Relaxed surfaces of CuAsMg (P4/nmm)

Miller indices refer to the conventional cell with roughly a = 4.0 Å, c = 6.2 Å. A slab's termination, or an adsorbate's site, needn't be the most stable one. Unless it was free, the lattice is the bulk crystal's, which may come from another functional.

A (001) slab (4 As, 4 Cu and 4 Mg atoms), relaxed in RPBE:
12
Lattice="4.0429 0 0 0 4.0429 0 0 0 24.8" pbc="T T F"
Mg 3.032 3.032 7.306
As 1.011 1.011 7.458
Cu 3.032 1.011 9.242
Cu 1.011 3.032 9.242
As 3.032 3.032 10.841
Mg 1.011 1.011 11.245
Mg 3.032 3.032 13.555
As 1.011 1.011 13.959
Cu 3.032 1.011 15.558
Cu 1.011 3.032 15.558
As 3.032 3.032 17.342
Mg 1.011 1.011 17.494

A (001) slab with H added as an adsorbate (8 As, 8 Cu, 1 H and 8 Mg atoms), relaxed in RPBE with the first 16 atoms held:
25
Lattice="4.0429 4.0429 0 -4.0429 4.0429 0 0 0 24.8" pbc="T T F"
Mg -1.011 3.032 6.056
Mg 3.032 3.032 6.056
As 1.011 1.011 6.208
As 1.011 5.054 6.208
Cu -1.011 1.011 7.992
Cu -3.032 3.032 7.992
Cu 1.011 3.032 7.992
Cu -1.011 5.054 7.992
As -1.011 3.032 9.591
As 3.032 3.032 9.591
Mg 1.011 1.011 9.995
Mg 1.011 5.054 9.995
Mg -1.011 3.032 12.305
Mg 3.032 3.032 12.305
As 1.011 1.011 12.709
As 1.011 5.054 12.709
Cu -0.938 1.011 14.365
Cu 1.011 2.963 14.365
Cu -3.033 3.104 14.364
Cu -1.082 5.052 14.366
As -1.012 3.03 15.967
As -1.011 7.073 15.967
Mg 1.01 5.051 16.276
Mg -3.035 5.041 16.725
H 1.015 1.039 18.45

A (001) slab with H added as an adsorbate (8 As, 8 Cu, 1 H and 8 Mg atoms), relaxed in RPBE with the first 16 atoms held:
25
Lattice="4.0429 4.0429 0 -4.0429 4.0429 0 0 0 24.8" pbc="T T F"
Mg -1.011 3.032 6.056
Mg 3.032 3.032 6.056
As 1.011 1.011 6.208
As 1.011 5.054 6.208
Cu -1.011 1.011 7.992
Cu -3.032 3.032 7.992
Cu 1.011 3.032 7.992
Cu -1.011 5.054 7.992
As -1.011 3.032 9.591
As 3.032 3.032 9.591
Mg 1.011 1.011 9.995
Mg 1.011 5.054 9.995
Mg -1.011 3.032 12.305
Mg 3.032 3.032 12.305
As 1.011 1.011 12.709
As 1.011 5.054 12.709
Cu -0.989 1.036 14.247
Cu -3.007 3.054 14.247
Cu 1.054 2.99 14.376
Cu -1.053 5.097 14.376
As -1.111 2.932 15.982
Mg 0.974 5.017 16.231
Mg 0.691 0.691 16.354
As 2.733 2.733 16.372
H 1.779 1.779 17.504

A (001) slab (8 As, 8 Cu and 8 Mg atoms), relaxed in RPBE with the first 16 atoms held:
24
Lattice="4.0429 4.0429 0 -4.0429 4.0429 0 0 0 24.8" pbc="T T F"
Mg -1.011 3.032 6.056
Mg 3.032 3.032 6.056
As 1.011 1.011 6.208
As 1.011 5.054 6.208
Cu -1.011 1.011 7.992
Cu -3.032 3.032 7.992
Cu 1.011 3.032 7.992
Cu -1.011 5.054 7.992
As -1.011 3.032 9.591
As 3.032 3.032 9.591
Mg 1.011 1.011 9.995
Mg 1.011 5.054 9.995
Mg -1.011 3.032 12.305
Mg 3.032 3.032 12.305
As 1.011 1.011 12.709
As 1.011 5.054 12.709
Cu -1.01 1.011 14.31
Cu -3.032 3.033 14.31
Cu 1.011 3.031 14.31
Cu -1.012 5.054 14.31
As -1.011 3.032 16.105
As 3.032 3.032 16.105
Mg 1.011 1.01 16.258
Mg 1.011 5.053 16.251
